Relaxed structures: amorphous Ge5Se48Te47

A learned potential made each cell by melting and quenching, and DFT then relaxed it at 0 K.

A cell of the glass, with its volume free (Ge5Se48Te47), relaxed in r2SCAN+rVV10:
100
Lattice="15.0367 0 0 0 15.0367 0 0 0 15.0367" pbc="T T T"
Te 4.739 9.22 0.317
Se 0.117 14.789 0.281
Ge 8.124 11.726 0.371
Se 7.761 2.856 0.514
Te 0.845 9.903 0.546
Se 10.061 10.314 0.463
Se 13.513 4.649 0.778
Se 12.968 8.543 1.071
Te 5.298 0.567 1.197
Te 10.187 3.197 1.173
Ge 14.475 6.739 1.371
Se 6.244 10.811 1.594
Te 5.913 6.241 1.904
Se 3.447 14.029 1.95
Ge 1.515 0.393 2.137
Se 8.383 13.383 2.063
Te 11.004 7.279 2.221
Te 0.384 12.092 2.253
Se 1.916 2.756 2.369
Te 12.07 14.636 2.527
Te 2.761 6.134 2.779
Se 11.956 12.087 2.905
Se 6.691 0.735 3.295
Se 0.324 6.833 3.548
Te 7.971 6.569 3.686
Ge 9.689 12.182 3.667
Se 0.151 14.599 3.992
Te 5.887 3.034 4.175
Te 9.084 3.986 4.174
Se 4.393 9.183 4.179
Se 10.933 8.781 4.33
Se 8.928 9.982 4.253
Te 0.136 10.265 4.454
Te 11.727 4.913 4.632
Te 2.559 2.506 4.832
Se 12.272 0.457 4.935
Te 3.546 11.519 4.855
Se 3.34 5.341 5.09
Se 5.771 12.708 5.33
Se 2.038 14.367 5.481
Te 9.834 0.607 5.711
Se 0.142 2.866 5.775
Se 9.374 13.134 5.834
Te 13.79 12.036 6.028
Te 4.178 7.746 6.265
Se 11.886 3.366 6.629
Te 7.064 6.741 6.711
Te 6.642 2.517 6.792
Se 0.672 7.052 7.054
Se 9.655 6.691 7.447
Te 4.499 0.888 7.477
Te 0.759 13.212 7.481
Te 5.539 13.282 7.812
Se 13.57 6.387 8.008
Se 3.132 4.143 8.083
Te 0.624 2.682 8.292
Se 6.298 10.432 8.404
Te 10.778 4.763 8.584
Te 2.593 9.626 8.636
Te 13.78 0.45 8.749
Se 12.712 8.461 8.683
Te 2.196 6.306 8.949
Se 5.87 6.701 9.123
Te 8.584 13.815 9.26
Se 7.923 1.147 9.736
Se 0.56 10.808 9.778
Te 2.621 0.409 9.991
Te 8.433 10.032 10.051
Se 4.637 10.264 10.095
Se 11.104 14.121 10.063
Se 12.423 2.201 10.235
Se 12.098 12.029 10.294
Te 7.894 7.295 10.493
Te 14.003 9.091 10.795
Te 4.717 14.171 11.397
Te 0.406 14.521 11.588
Te 14.566 2.593 11.651
Te 4.235 4.796 11.726
Se 10.467 8.76 11.703
Te 6.352 1.272 11.854
Se 14.254 5.23 11.911
Se 8.121 4.22 11.951
Se 3.932 7.294 12.087
Te 10.623 4.543 12.392
Se 2.598 10.954 12.395
Te 11.653 11.553 12.849
Te 6.297 8.067 12.942
Se 7.964 12.716 13.247
Se 0.302 10.941 13.385
Te 9.217 14.92 13.593
Se 1.911 14.445 13.777
Se 11.145 2.516 13.854
Te 11.93 14.022 13.881
Te 9.44 8.33 13.987
Se 1.535 2.92 14.059
Ge 0.101 4.836 14.064
Se 3.971 11.462 14.147
Te 3.966 3.929 14.299
Te 7.177 5.082 14.377
Se 1.212 6.816 14.78

A cell of the glass, with its volume free (Ge5Se48Te47), relaxed in r2SCAN+rVV10:
100
Lattice="14.9168 0 0 0 14.9168 0 0 0 14.9168" pbc="T T T"
Te 14.618 13.499 0.268
Te 10.389 12.576 0.395
Te 0.84 2.86 0.516
Te 7.553 7.066 0.607
Se 3.446 0.024 0.771
Se 10.175 6.938 0.824
Te 4.081 4.656 0.917
Se 0.005 9.687 0.932
Se 9.424 0.147 1.632
Se 12.861 5.344 2.014
Te 11.899 1.521 2.239
Te 6.706 9.974 2.579
Te 3.6 1.76 2.655
Se 6.726 5.866 2.719
Te 12.122 11.988 2.798
Te 0.083 6.531 2.886
Ge 10.999 6.482 2.997
Te 6.305 1.787 3.304
Se 4.166 9.827 3.288
Se 1.431 12.687 3.387
Te 3.24 7.402 3.517
Te 3.951 12.92 3.495
Se 13.731 2.742 3.719
Te 10.099 10.361 3.827
Te 7.281 12.485 3.871
Se 1.355 4.686 4.043
Te 10.386 14.812 4.088
Se 9.986 4.642 4.21
Te 0.088 0.653 4.408
Se 7.361 7.419 4.421
Se 11.547 8.309 4.445
Te 0.588 10.405 4.533
Se 8.952 1.656 5.232
Se 5.032 4.487 5.187
Se 13.439 11.666 5.183
Te 6.577 0.237 5.64
Se 1.924 1.839 5.784
Se 4.144 13.932 5.825
Se 14.494 7.83 5.901
Te 8.811 5.979 6.045
Te 3.949 6.701 6.067
Te 14.783 5.118 6.43
Se 8.134 9.573 6.435
Te 6.711 11.652 6.582
Se 11.811 3.104 6.974
Te 6.816 4.131 6.991
Se 3.248 10.027 7.014
Se 13.16 14.431 7.209
Se 0.819 2.825 7.566
Te 1.11 11.446 7.612
Te 9.923 12.915 7.939
Se 14.517 8.44 8.216
Ge 11.961 1.2 8.386
Te 10.108 9.653 8.377
Se 12.368 12.696 8.679
Te 11.18 4.774 8.82
Se 9.804 0.372 9.018
Se 4.86 14.677 9.026
Te 14.15 6.005 9.097
Te 4.265 9.088 9.089
Se 2.936 6.728 9.25
Se 6.965 7.191 9.275
Se 8.768 3.743 9.484
Se 6.424 11.094 9.528
Se 4.279 3.622 9.797
Ge 7.933 9.288 9.829
Te 2.272 14.643 9.834
Se 1.961 12.122 9.983
Se 13.146 1.868 10.406
Se 11.725 10.155 10.519
Te 5.594 1.592 10.62
Te 1.845 3.514 10.647
Te 8.636 5.874 10.903
Te 14.247 14.558 10.975
Te 14.711 9.41 11.151
Ge 2.854 6.963 11.579
Se 9.377 12.791 11.885
Se 8.425 8.995 12.131
Te 6.632 12.85 12.22
Se 2.041 9.114 12.267
Ge 10.193 10.589 12.278
Te 10.524 1.823 12.407
Se 5.077 6.964 12.547
Se 1.75 5.141 12.653
Se 13.239 7.861 12.719
Se 3.936 12.798 12.809
Se 13.199 4.464 13.035
Te 10.568 4.462 13.402
Te 12.454 13.62 13.461
Te 2.483 1.444 13.725
Se 8.443 1.256 13.912
Te 5.25 3.147 13.95
Te 13.354 2.134 14.148
Se 11.087 10.167 14.392
Se 0.888 11.4 14.37
Te 14.886 7.497 14.559
Te 6.948 11.497 14.661
Se 4.425 7.178 14.772
Te 4.181 11.344 14.838
Te 7.94 3.61 14.87

A cell of the glass, with its volume free (Ge5Se48Te47), relaxed in r2SCAN+rVV10:
100
Lattice="14.9409 0 0 0 14.9409 0 0 0 14.9409" pbc="T T T"
Se 13.794 5.264 0.133
Se 8.336 13.609 0.34
Te 10.709 12.758 0.74
Ge 7.077 11.617 0.781
Te 0.281 13.168 0.803
Te 3.189 1.83 1.015
Se 5.283 7.832 0.97
Te 1.203 8.705 1.087
Se 8.665 9.909 1.084
Te 8.94 6.185 1.215
Se 9.459 1.752 1.475
Te 2.357 11.583 1.53
Se 4.318 13.534 1.911
Ge 7.39 8.119 2.022
Se 11.181 3.09 2.16
Se 1.439 3.205 2.324
Te 6.22 3.958 2.589
Te 11.877 7.769 2.623
Te 14.234 1.807 2.652
Se 5.05 1.667 2.776
Se 5.76 11.881 2.767
Se 13.858 12.421 2.92
Te 3.917 8.724 2.998
Se 10.13 13.035 3.482
Te 14.352 9.045 3.651
Se 12.331 5.627 3.817
Te 3.017 6.163 3.771
Se 14.833 5.862 4.031
Se 10.368 10.752 4.023
Te 12.494 14.132 4.239
Se 6.957 8.294 4.378
Se 2 14.669 4.385
Se 7.943 0.62 4.985
Te 9.233 5.12 4.973
Se 1.8 9.485 5.082
Se 0.04 0.767 5.162
Se 1.807 12.532 5.323
Te 6.392 4.156 5.487
Te 9.284 7.871 5.458
Te 14.891 4.039 5.817
Te 11.665 2.291 6.116
Te 5.808 14.886 6.148
Te 4.21 2.34 6.176
Se 3.332 6.352 6.242
Se 4.99 10.953 6.25
Te 13.563 9.14 6.447
Te 10.942 11.031 6.587
Te 9.818 0.357 6.807
Se 1.441 7.895 6.758
Se 12.164 7.091 6.881
Te 8.367 12.08 7.077
Te 3.312 12.545 7.432
Te 10.447 4.374 7.533
Se 14.135 13.231 7.729
Se 5.682 9.421 7.81
Te 14.293 5.46 8.142
Se 7.172 2.963 8.519
Te 4.591 3.328 8.798
Se 7.401 10.728 8.938
Te 12.479 14.441 9.223
Te 8.537 6.4 9.308
Se 0.274 11.922 9.395
Se 11.226 11.689 9.478
Se 13.981 1.759 9.56
Se 10.195 8.301 9.564
Te 1.406 4.203 9.713
Se 2.217 6.65 10.091
Te 11.378 3.521 10.436
Te 7.745 14.108 10.378
Ge 13.247 11.055 10.488
Te 7.952 1.885 10.736
Se 13.306 8.642 10.713
Te 3.361 9.971 10.744
Se 5.317 13.634 10.815
Se 9.323 4.945 11.241
Se 5.513 4.921 11.371
Se 13.05 5.293 11.352
Te 14.838 0.428 11.642
Ge 3.665 6.318 11.947
Te 10.089 8.804 12.119
Se 3.845 1.599 12.341
Te 0.14 8.203 12.498
Se 4.341 8.499 12.587
Se 7.659 8.506 12.617
Te 1.623 11.039 12.615
Se 13.183 11.976 12.722
Te 10.738 12.741 12.701
Se 2.475 13.539 12.699
Te 11.542 0.553 12.913
Te 0.915 2.293 13.344
Ge 4.675 3.555 13.25
Te 4.988 13.776 13.408
Te 11.914 6.007 13.533
Te 9.294 1.92 13.808
Te 7.398 6.103 13.786
Se 5.682 11.288 13.809
Se 3.009 5.179 13.93
Se 6.517 3.332 14.7
Se 13.951 9.03 14.689
Te 13.37 2.753 14.801

A cell of the glass, with its volume free (Ge5Se48Te47), relaxed in r2SCAN+rVV10:
100
Lattice="14.8998 0 0 0 14.8998 0 0 0 14.8998" pbc="T T T"
Se 12.999 12.775 0.079
Se 1.943 10.788 0.154
Te 10.301 14.687 0.337
Se 10.596 9.828 0.438
Se 6.369 5.079 0.66
Te 8.316 1.649 0.874
Te 7.638 12.304 1.022
Se 3.33 2.804 1.482
Te 14.839 13.984 1.451
Te 0.673 6.684 1.771
Te 12.703 10.603 1.772
Te 0.81 2.505 2.028
Te 3.402 7.128 2.064
Se 7.82 5.909 2.331
Te 9.115 10.478 2.465
Te 12.598 0.922 2.694
Te 1.996 10.192 2.705
Se 6.62 7.808 3.093
Te 5.317 12.819 3.148
Se 10.42 2.392 3.521
Se 12.097 8.605 3.583
Te 0.099 12.061 3.608
Te 6.557 1.929 4.046
Te 13.407 5.208 4.191
Te 3.839 1.729 4.254
Se 11.081 12.806 4.529
Te 8.938 14.27 4.545
Te 0.924 3.918 4.591
Te 3.404 6.228 4.781
Te 3.216 13.709 4.887
Se 13.723 0.901 5.007
Te 7.206 12.174 5.129
Se 5.694 7.468 5.206
Te 0.685 8.323 5.226
Se 13.26 9.524 5.37
Se 3.627 11.026 5.481
Te 11.481 3.562 5.552
Se 9.742 5.331 5.737
Ge 12.249 14.204 6.054
Te 7.051 3.307 6.451
Se 8.69 9.006 6.865
Te 2.11 9.906 7.14
Se 13.695 12.847 7.346
Se 10.566 0.339 7.408
Te 1.203 1.999 7.469
Se 5.056 2.039 7.527
Te 11.709 6.787 7.679
Se 0.426 5.785 7.809
Se 14.262 3.661 8.04
Se 4.473 5.068 8.04
Se 4.093 7.373 7.958
Se 6.984 10.131 8.051
Te 11.768 11.53 8.381
Se 6.655 13.789 8.558
Ge 9.537 7.778 8.725
Te 12.256 1.135 9.221
Se 13.121 8.315 9.308
Se 4.297 10.82 9.289
Te 8.741 2.638 9.378
Se 11.167 3.47 9.369
Se 7.71 6.377 9.367
Se 2.734 14.052 9.513
Te 5.874 8.383 9.659
Se 0.223 10.873 9.737
Te 5.898 1.105 9.787
Se 8.562 13.198 9.778
Se 3.042 4.455 9.854
Ge 14.768 6.732 9.966
Te 1.176 1.052 10.123
Se 11.83 12.66 10.634
Se 10.214 8.988 10.712
Se 1.584 8.126 10.852
Ge 1.759 12.319 10.859
Se 5.792 3.903 11.211
Se 14.018 4.912 11.296
Te 3.355 6.371 11.596
Se 3.709 11.161 11.57
Ge 13.708 11.471 11.574
Se 8.124 9.462 11.703
Te 7.804 12.123 11.96
Te 8.08 3.196 12.14
Te 9.545 5.651 12.128
Se 7.204 0.091 12.365
Te 3.736 2.268 12.565
Se 0.308 13.022 12.597
Te 11.029 0.653 12.706
Se 12.825 9.667 12.783
Te 12.659 2.719 13.524
Se 2.337 0.283 13.67
Te 14.796 5.598 13.679
Te 6.362 6.924 13.787
Se 4.08 8.082 14.044
Se 0.302 1.256 14.325
Se 3.171 4.061 14.275
Te 10.712 4.558 14.432
Te 6.096 0.459 14.601
Se 12.642 6.713 14.637
Te 14.404 8.836 14.822
Te 5.9 10.279 14.791
Te 4 12.347 14.845

A cell of the glass, with its volume free (Ge5Se48Te47), relaxed in r2SCAN+rVV10:
100
Lattice="14.9761 0 0 0 14.9761 0 0 0 14.9761" pbc="T T T"
Te 8.137 13.852 0.013
Te 2.369 11.894 0.107
Te 13.525 2.324 0.218
Se 11.052 1.279 0.376
Te 4.791 10.701 0.657
Se 13.95 13.42 0.73
Te 1.316 3.595 0.906
Te 7.968 9.161 1.1
Se 10.156 12.601 1.061
Te 4.455 5.498 1.426
Se 7.888 2.083 1.552
Te 2.414 7.401 1.769
Te 5.229 1.918 1.964
Se 9.976 5.925 2.031
Te 13.58 6.156 2
Se 7.797 6.735 2
Te 13.905 9.754 2.01
Se 2.255 1.58 2.257
Se 13.516 3.539 2.485
Se 5.639 13.002 2.731
Se 1.187 10.321 2.954
Se 13.553 13.538 3.068
Se 8.385 10.281 3.36
Se 11.014 0.92 3.472
Ge 8.802 1.836 3.688
Te 12.343 11.333 3.664
Te 11.199 7.291 3.852
Te 3.375 13.336 3.946
Ge 6.348 11.204 4.165
Se 6.369 4.388 4.297
Te 5.669 7.263 4.435
Se 4.533 9.765 4.636
Te 1.905 3.098 4.704
Se 1.765 6.829 4.801
Se 8.554 3.857 5.006
Se 7.922 0.165 5.169
Te 0.231 0.829 5.184
Te 5.019 1.895 5.275
Te 10.349 14.154 5.308
Te 1.248 9.544 5.506
Se 3.756 6.447 5.969
Te 9.486 6.884 6.01
Se 4.204 14.429 6.026
Te 13.563 8.897 6.063
Se 7.214 12.151 6.207
Se 13.644 13.656 6.399
Te 0.886 12.422 6.52
Se 14.081 6.45 6.748
Se 9.834 9.244 6.99
Te 1.358 3.743 7.426
Te 7.454 10 7.534
Se 0.007 1.617 7.623
Se 11.066 2.533 7.613
Te 3.979 11.338 7.812
Te 4.854 2.42 8
Te 6.038 4.923 8.239
Se 9.971 13.805 8.265
Te 12.083 6.338 8.351
Te 8.776 3.181 8.583
Te 1.531 10.504 8.954
Te 11.65 0.572 9.092
Se 4.096 6.367 9.193
Se 2.319 14.583 9.22
Te 11.975 11.565 9.334
Se 7.933 7.212 9.498
Se 4.309 13.167 9.594
Se 13.678 9.685 10.076
Te 9.477 5.153 10.424
Se 6.887 0.241 10.503
Te 9.965 10.054 10.516
Se 2.756 1.434 10.567
Se 13.309 6.385 10.62
Te 8.201 13.053 10.584
Se 2.267 8.641 10.749
Se 5.937 9.834 10.794
Te 13.769 3.91 11.003
Ge 6.503 7.571 11.359
Se 4.646 6.091 11.467
Te 11.232 3.121 11.901
Ge 3.838 9.922 11.961
Se 7.981 1.573 12.159
Te 14.318 13.365 12.3
Se 14.466 1.086 12.351
Te 3.035 12.406 12.404
Te 14.399 10.242 12.483
Se 11.796 13.61 12.569
Se 1.813 1.107 12.726
Se 10.085 10.463 13.035
Te 5.895 2.665 13.066
Te 9.988 6.973 13.121
Te 7.206 12.062 13.139
Se 7.399 7.108 13.526
Te 12.246 9.069 13.751
Se 10.913 4.722 13.93
Se 4.317 8.734 13.978
Se 3.329 4.283 14.431
Te 14.429 6.131 14.353
Se 1.575 7.697 14.352
Te 4.942 0.519 14.554
Ge 11.751 13.978 14.947

A cell of the glass, with its volume free (Ge5Se48Te47), relaxed in r2SCAN+rVV10:
100
Lattice="14.943 0 0 0 14.943 0 0 0 14.943" pbc="T T T"
Se 5.762 9.879 0.635
Te 3.151 4.338 0.664
Se 4.893 13.801 0.679
Te 11.029 6.563 0.985
Te 1.204 2.486 1.06
Se 7.718 4.543 1.074
Se 11.989 8.927 1.063
Te 12.252 1.125 1.221
Se 0.411 6.375 1.664
Se 14.46 10.312 2.017
Se 4.347 0.64 2.064
Se 9.248 10.144 2.144
Te 11.279 13.603 2.126
Te 13.148 5.113 2.414
Se 4.163 7.2 2.415
Se 0.939 12.246 2.498
Te 10.415 3.612 2.948
Te 6.907 10.139 2.988
Se 14.213 0.595 3.085
Te 6.838 1.195 3.127
Te 8.969 7.545 3.17
Se 2.872 8.904 3.383
Ge 0.858 7.624 3.634
Se 2.99 14.435 3.802
Se 1.905 2.665 3.903
Se 14.118 9.254 4.096
Se 4.732 5.76 4.176
Te 4.28 12.265 4.157
Te 8.246 13.675 4.249
Te 13.957 2.673 4.543
Se 9.889 5.539 4.647
Se 11.359 2.203 4.823
Ge 2.711 4.663 4.871
Te 0.921 12.474 5.02
Se 5.528 1.968 5.259
Se 10.928 10.343 5.429
Se 0.905 6.138 5.492
Se 13.519 13.292 5.663
Te 7.408 3.612 5.763
Se 10.127 12.568 5.832
Te 9.101 8.704 5.863
Te 6.158 12.99 6.02
Se 4.748 8.906 6.695
Se 3.57 3.99 7.003
Te 0.831 0.912 7.271
Se 13.243 11.605 7.318
Se 3.276 0.077 7.494
Se 8.687 2.136 7.493
Se 12.128 4.049 7.519
Te 13.188 7.881 7.626
Te 2.365 9.286 7.579
Te 1.286 3.543 8.055
Se 8.5 11.998 8.089
Te 3.172 12.506 8.121
Ge 10.009 3.839 8.537
Se 8.545 5.748 8.488
Te 6.253 8.615 8.71
Se 11.526 14.667 8.823
Te 13.355 5.607 9.257
Te 2.563 6.957 9.288
Te 14.733 12.234 9.301
Te 5.191 1.651 9.431
Se 9.818 9.053 9.424
Se 12.157 9.387 9.411
Se 6.58 11.055 9.555
Ge 9.702 13.394 9.668
Te 5.693 5.415 10.419
Se 9.316 6.979 10.366
Te 0.314 7.951 10.538
Ge 12.758 13.41 10.468
Se 8.418 0.152 10.651
Se 3.015 12.649 10.669
Te 2.81 2.164 10.809
Se 10.295 3.122 10.824
Te 12.839 2.772 10.904
Se 6.648 3.162 11.019
Te 6.184 13.861 11.117
Se 10.922 12.057 11.256
Te 3.481 10.052 11.623
Te 3.298 5.338 11.907
Se 13.719 14.702 12.236
Te 7.376 11.616 12.297
Se 12.834 7.057 12.928
Te 3.436 0.798 13.147
Se 3.513 7.64 13.189
Te 0.58 7.379 13.281
Se 0.59 2.372 13.373
Te 11.778 9.319 13.443
Te 13.301 3.739 13.474
Te 14.896 10.715 13.507
Se 2.555 11.051 13.752
Te 9.226 3.873 14
Se 13.847 13.081 13.994
Te 9.973 1.191 14.1
Te 5.06 2.683 14.32
Te 7.396 8.431 14.352
Te 6.151 6.001 14.537
Te 10.779 12.796 14.48
Te 7.233 0.207 14.844
Se 8.111 12.634 14.818
